Relaxed structures: P63/mmc V2AlC(0001) on Pa-3 PdAs2(111)

9 cells of V2AlC(0001) on 1 of PdAs2(111), with [2-1-10] along [10-1]; the film is strained by −1.6% and −1.6% in the plane and +0.9% along its normal. The learned potential PET-MAD placed the film on the substrate, for up to three pairs of terminations. DFT then relaxed up to 6 Å on each side of the interface, with the rest of the substrate held and the rest of the film rigid, and the same atoms of each slab alone.

The interface (18 Al, 32 As, 18 C, 16 Pd and 36 V atoms), relaxed in r2SCAN+rVV10:
120
Lattice="8.4995 0 0 -4.2497 7.3608 0 0 0 40.32" pbc="T T F"
As 4.246 7.359 7.235
Pd 2.059 1.185 7.817
Pd 6.438 1.186 7.816
Pd 4.238 4.981 7.818
Pd -0.002 4.902 7.861
As 4.248 2.452 8.092
As 1.042 3.054 8.98
As -2.129 4.93 8.973
As 1.079 6.73 8.977
As -0.935 1.91 9.855
As 3.059 5.601 9.861
As -2.126 7.209 9.857
As 4.249 2.455 10.546
Pd 0 0.001 11.221
Pd 4.259 0.004 11.191
Pd 2.124 3.673 11.189
Pd 6.366 3.685 11.187
As -0.002 4.907 11.72
As 6.375 0.085 12.527
As 1.136 1.797 12.527
As 5.238 5.478 12.527
As 3.113 0.656 13.334
As 6.375 2.368 13.334
As 3.261 4.336 13.334
As 0 4.907 14.141
Pd 0 2.454 14.665
Pd 4.25 2.454 14.665
Pd -2.125 6.134 14.665
Pd 2.125 6.134 14.665
As 4.251 7.356 15.178
As 5.218 0.587 16.035
As 2.129 2.575 15.97
As 5.428 4.204 16.008
As -1.099 3.079 16.845
As 2.139 4.818 16.841
As -0.995 6.748 16.804
As -4.1 7.325 17.611
Pd 2.202 1.304 18.03
Pd 6.48 1.141 18.094
Pd 4.338 4.897 18.083
Pd -0.026 4.85 18.247
As 1.073 6.681 19.448
As 1.248 3.175 19.875
As 4.937 2.684 20.024
As -2.071 5.187 19.976
As 3.135 0.447 20.082
As 7.704 1.228 20.201
As 3.244 5.402 20.168
V 3.46 1.957 21.999
V -0.761 4.382 21.996
V 2.006 4.39 22.02
V 4.887 4.406 21.974
V -2.211 6.837 22.023
V 0.607 6.872 21.988
V 6.292 1.948 22.074
V 0.587 1.987 22.053
V 3.438 6.898 22.064
C 2.027 1.133 23.148
C 3.444 3.608 23.128
C 6.293 3.606 23.143
C -0.798 6.033 23.116
C 4.848 1.128 23.152
C 7.697 1.153 23.234
C 0.613 3.589 23.21
C 4.859 6.039 23.151
C 2.018 6.053 23.157
V 0.626 0.313 24.31
V 3.434 0.317 24.293
V 6.256 0.324 24.308
V -0.811 2.79 24.325
V 2.041 2.77 24.293
V 4.848 2.788 24.277
V -2.22 5.23 24.286
V 0.601 5.239 24.287
V 3.445 5.23 24.285
Al 0.612 1.957 26.463
Al 3.445 1.957 26.463
Al 6.278 1.957 26.463
Al -0.805 4.411 26.463
Al 2.029 4.411 26.463
Al 4.862 4.411 26.463
Al -2.221 6.865 26.463
Al 0.612 6.865 26.463
Al 3.445 6.865 26.463
V 0.613 0.325 28.623
V 3.446 0.325 28.623
V 6.279 0.325 28.623
V -0.804 2.778 28.623
V 2.03 2.778 28.623
V 4.863 2.778 28.623
V -2.22 5.232 28.623
V 0.613 5.232 28.623
V 3.446 5.232 28.623
C 2.029 1.143 29.774
C 4.862 1.143 29.774
C 7.695 1.143 29.774
C 0.612 3.596 29.774
C 3.445 3.596 29.774
C 6.279 3.596 29.774
C -0.804 6.05 29.774
C 2.029 6.05 29.774
C 4.862 6.05 29.774
V 0.613 1.959 30.912
V 3.446 1.959 30.912
V 6.279 1.959 30.912
V -0.803 4.413 30.912
V 2.03 4.413 30.912
V 4.863 4.413 30.912
V -2.22 6.866 30.912
V 0.613 6.866 30.912
V 3.446 6.866 30.912
Al 0.614 0.325 33.122
Al 3.447 0.325 33.122
Al 6.28 0.325 33.122
Al -0.803 2.779 33.122
Al 2.03 2.779 33.122
Al 4.863 2.779 33.122
Al -2.22 5.233 33.122
Al 0.613 5.233 33.122
Al 3.447 5.233 33.122

The strained slab of P63/mmc V2AlC(0001) alone (18 Al, 18 C and 36 V atoms), relaxed in r2SCAN+rVV10:
72
Lattice="8.4995 0 0 -4.2497 7.3608 0 0 0 25.6" pbc="T T F"
V -0.002 1.632 7.262
V 2.831 1.632 7.262
V 5.664 1.633 7.262
V -1.419 4.086 7.262
V 1.414 4.086 7.262
V 4.248 4.086 7.262
V -2.835 6.54 7.262
V -0.002 6.54 7.262
V 2.831 6.54 7.262
C 1.406 0.82 8.335
C 4.239 0.82 8.335
C 7.072 0.82 8.335
C -0.011 3.273 8.335
C 2.822 3.273 8.335
C 5.655 3.273 8.335
C -1.427 5.727 8.335
C 1.406 5.727 8.335
C 4.239 5.727 8.335
V 2.819 0.004 9.502
V 5.652 0.004 9.502
V 8.485 0.004 9.502
V 1.402 2.457 9.502
V 4.235 2.457 9.502
V 7.069 2.457 9.502
V -0.014 4.911 9.502
V 2.819 4.911 9.502
V 5.652 4.911 9.502
Al -0.008 1.635 11.678
Al 2.825 1.635 11.678
Al 5.658 1.635 11.678
Al -1.425 4.088 11.678
Al 1.408 4.088 11.678
Al 4.241 4.088 11.678
Al -2.842 6.542 11.678
Al -0.008 6.542 11.678
Al 2.825 6.542 11.678
V 2.826 0.002 13.839
V 5.659 0.002 13.839
V 8.492 0.002 13.839
V 1.409 2.456 13.839
V 4.242 2.456 13.839
V 7.075 2.456 13.839
V -0.008 4.909 13.839
V 2.826 4.909 13.839
V 5.659 4.909 13.839
C 1.409 0.82 14.989
C 4.242 0.82 14.989
C 7.075 0.82 14.989
C -0.008 3.274 14.989
C 2.825 3.274 14.989
C 5.658 3.274 14.989
C -1.425 5.727 14.989
C 1.409 5.727 14.989
C 4.242 5.727 14.989
V -0.007 1.637 16.127
V 2.826 1.637 16.127
V 5.659 1.637 16.127
V -1.424 4.09 16.127
V 1.409 4.09 16.127
V 4.242 4.09 16.127
V -2.841 6.544 16.127
V -0.007 6.544 16.127
V 2.826 6.544 16.127
Al 2.826 0.003 18.337
Al 5.659 0.003 18.337
Al 8.492 0.003 18.337
Al 1.41 2.456 18.337
Al 4.243 2.456 18.337
Al 7.076 2.456 18.337
Al -0.007 4.91 18.337
Al 2.826 4.91 18.337
Al 5.659 4.91 18.337

The interface (18 Al, 32 As, 18 C, 16 Pd and 36 V atoms), relaxed in r2SCAN+rVV10:
120
Lattice="8.4995 0 0 -4.2497 7.3608 0 0 0 40.32" pbc="T T F"
As 4.25 2.45 7.186
As 2.139 0.982 7.61
As 6.575 1.349 7.608
As 4.037 5.025 7.613
Pd 0.005 0.003 8.623
Pd 4.275 0.147 8.639
Pd 2.243 3.59 8.635
Pd 6.234 3.623 8.633
As -0.001 4.905 8.967
As 6.374 0.096 9.919
As 1.146 1.802 9.92
As 5.235 5.468 9.916
As 3.124 0.646 10.755
As 6.382 2.385 10.755
As 3.246 4.333 10.752
As 0.001 4.908 11.431
Pd -0.009 2.468 12.096
Pd 4.251 2.454 12.079
Pd -2.107 6.137 12.092
Pd 2.119 6.118 12.093
As 0 0 12.613
As 5.238 0.571 13.42
As 2.125 2.539 13.42
As 5.386 4.251 13.42
As -1.136 3.11 14.227
As 2.125 4.822 14.227
As -0.989 6.79 14.227
As 0 0 15.034
Pd 0.002 4.911 15.548
Pd 2.121 1.225 15.563
Pd 6.376 1.227 15.563
Pd 4.253 4.915 15.568
As 4.253 2.452 16.076
As 1.03 3.059 16.897
As -2.109 4.962 16.905
As 1.066 6.737 16.909
As -0.955 1.883 17.685
As 3.094 5.617 17.68
As -2.151 7.265 17.694
As 4.248 2.467 18.501
Pd -2.072 3.607 19.007
Pd 2.175 3.785 19.02
Pd -0.002 0.008 19.075
Pd 4.136 0.034 19.054
As -0.019 4.917 19.936
As 6.238 0.334 20.185
As 1.422 1.819 20.181
As 5.062 5.206 20.175
V -0.066 1.571 22.041
V 1.393 4.026 21.953
V -1.465 4.109 21.966
V 0.044 6.539 21.955
V 2.842 1.601 22.072
V 5.659 1.644 22.067
V 4.214 4.066 22.074
V 2.878 6.495 22.066
V -2.852 6.588 22.055
C -0.036 3.259 23.08
C -1.42 5.725 23.09
C 1.406 5.689 23.093
C 1.39 0.839 23.198
C 4.265 0.79 23.162
C 7.039 0.775 23.202
C 2.792 3.235 23.163
C 5.65 3.29 23.161
C 4.273 5.7 23.209
V 4.234 2.438 24.314
V 1.376 2.466 24.293
V 7.066 2.455 24.29
V -2.822 4.894 24.299
V -0.018 4.894 24.251
V 2.794 4.883 24.289
V -1.421 7.341 24.287
V 1.387 7.322 24.302
V 4.233 7.351 24.326
Al -0.013 1.618 26.464
Al 2.82 1.618 26.464
Al 5.653 1.618 26.464
Al -1.43 4.072 26.464
Al 1.403 4.072 26.464
Al 4.237 4.072 26.464
Al -2.846 6.525 26.464
Al -0.013 6.525 26.464
Al 2.82 6.525 26.464
V 1.404 2.439 28.624
V 4.237 2.439 28.624
V 7.071 2.439 28.624
V -0.012 4.893 28.624
V 2.821 4.893 28.624
V 5.654 4.893 28.624
V -1.429 7.346 28.624
V 1.404 7.346 28.624
V 4.237 7.346 28.624
C 1.404 0.804 29.775
C 4.237 0.804 29.775
C 7.07 0.804 29.775
C -0.013 3.257 29.775
C 2.82 3.257 29.775
C 5.654 3.257 29.775
C -1.429 5.711 29.775
C 1.404 5.711 29.775
C 4.237 5.711 29.775
V -0.012 1.62 30.913
V 2.821 1.62 30.913
V 5.654 1.62 30.913
V -1.429 4.074 30.913
V 1.404 4.074 30.913
V 4.238 4.074 30.913
V -2.845 6.527 30.913
V -0.012 6.527 30.913
V 2.821 6.527 30.913
Al 1.405 2.44 33.123
Al 4.238 2.44 33.123
Al 7.071 2.44 33.123
Al -0.012 4.893 33.123
Al 2.822 4.893 33.123
Al 5.655 4.893 33.123
Al -1.428 7.347 33.123
Al 1.405 7.347 33.123
Al 4.238 7.347 33.123

The interface (18 Al, 32 As, 18 C, 16 Pd and 36 V atoms), relaxed in r2SCAN+rVV10:
120
Lattice="8.4995 0 0 -4.2497 7.3608 0 0 0 40.32" pbc="T T F"
As 5.964 0.062 7.278
As 1.323 2.158 7.288
As 5.46 5.129 7.284
As -0.991 1.809 8.196
As 3.175 5.602 8.202
As -2.186 7.305 8.2
As 4.249 2.454 8.639
Pd 4.352 0.031 9.355
Pd 2.1 3.576 9.356
Pd 6.297 3.754 9.355
Pd -4.25 7.36 9.649
As -0.001 4.907 9.901
As 6.338 0.121 10.821
As 1.186 1.809 10.822
As 5.224 5.425 10.823
As 3.174 0.647 11.546
As 6.354 2.423 11.546
As 3.222 4.289 11.547
As 0 4.907 12.385
Pd 0 2.454 12.909
Pd 4.25 2.454 12.909
Pd -2.125 6.134 12.909
Pd 2.125 6.134 12.909
As 0 0 13.433
As 5.238 0.571 14.24
As 2.125 2.539 14.24
As 5.386 4.251 14.24
As -1.15 3.106 15.036
As 2.135 4.807 15.033
As -0.975 6.796 15.033
As -4.241 7.355 15.852
Pd 0.006 4.904 16.327
Pd 2.142 1.22 16.37
Pd 6.383 1.236 16.378
Pd 4.248 4.902 16.374
As 4.251 2.457 17.038
As 1.02 3.034 17.668
As -2.119 4.958 17.668
As 1.133 6.712 17.668
As -0.912 1.827 18.52
As 3.141 5.632 18.52
As -2.171 7.247 18.507
As 4.289 2.439 19.719
Pd 4.18 0.011 19.764
Pd 6.427 3.588 19.767
Pd 2.229 3.732 19.759
Pd -4.221 7.356 19.89
As 0.034 4.896 20.202
V 2.916 1.617 21.889
V 5.711 1.626 21.88
V 0.052 1.651 21.925
V 4.312 4.047 21.893
V -2.729 6.501 21.903
V 2.86 6.489 21.925
V -1.346 4.067 22.108
V 1.465 4.071 22.105
V 0.067 6.508 22.107
C 1.471 0.796 22.989
C 7.14 0.791 22.997
C 4.312 5.706 22.994
C 4.31 0.831 23.08
C 2.92 3.232 23.081
C 5.692 3.233 23.083
C 0.057 3.232 23.162
C -1.369 5.713 23.155
C 1.489 5.708 23.163
V 2.867 0.009 24.224
V 5.748 0.011 24.229
V -1.377 2.397 24.232
V 1.485 2.396 24.227
V 4.307 2.431 24.221
V -2.812 4.894 24.225
V 2.927 4.89 24.23
V -4.19 7.338 24.159
V 0.058 4.886 24.3
Al 0.061 1.611 26.402
Al 2.894 1.611 26.402
Al 5.728 1.611 26.402
Al -1.355 4.064 26.402
Al 1.478 4.064 26.402
Al 4.311 4.064 26.402
Al -2.772 6.518 26.402
Al 0.061 6.518 26.402
Al 2.894 6.518 26.402
V -1.354 2.432 28.562
V 1.479 2.432 28.562
V 4.312 2.432 28.562
V -2.771 4.885 28.562
V 0.062 4.885 28.562
V 2.895 4.885 28.562
V -4.188 7.339 28.562
V -1.354 7.339 28.562
V 1.479 7.339 28.562
C 1.478 0.796 29.713
C 4.311 0.796 29.713
C 7.144 0.796 29.713
C 0.062 3.25 29.713
C 2.895 3.25 29.713
C 5.728 3.25 29.713
C -1.355 5.704 29.713
C 1.478 5.704 29.713
C 4.311 5.704 29.713
V 0.062 1.613 30.851
V 2.896 1.613 30.851
V 5.729 1.613 30.851
V -1.354 4.066 30.851
V 1.479 4.066 30.851
V 4.312 4.066 30.851
V -2.771 6.52 30.851
V 0.062 6.52 30.851
V 2.896 6.52 30.851
Al -1.354 2.432 33.061
Al 1.479 2.432 33.061
Al 4.312 2.432 33.061
Al -2.77 4.886 33.061
Al 0.063 4.886 33.061
Al 2.896 4.886 33.061
Al -4.187 7.339 33.061
Al -1.354 7.339 33.061
Al 1.479 7.339 33.061
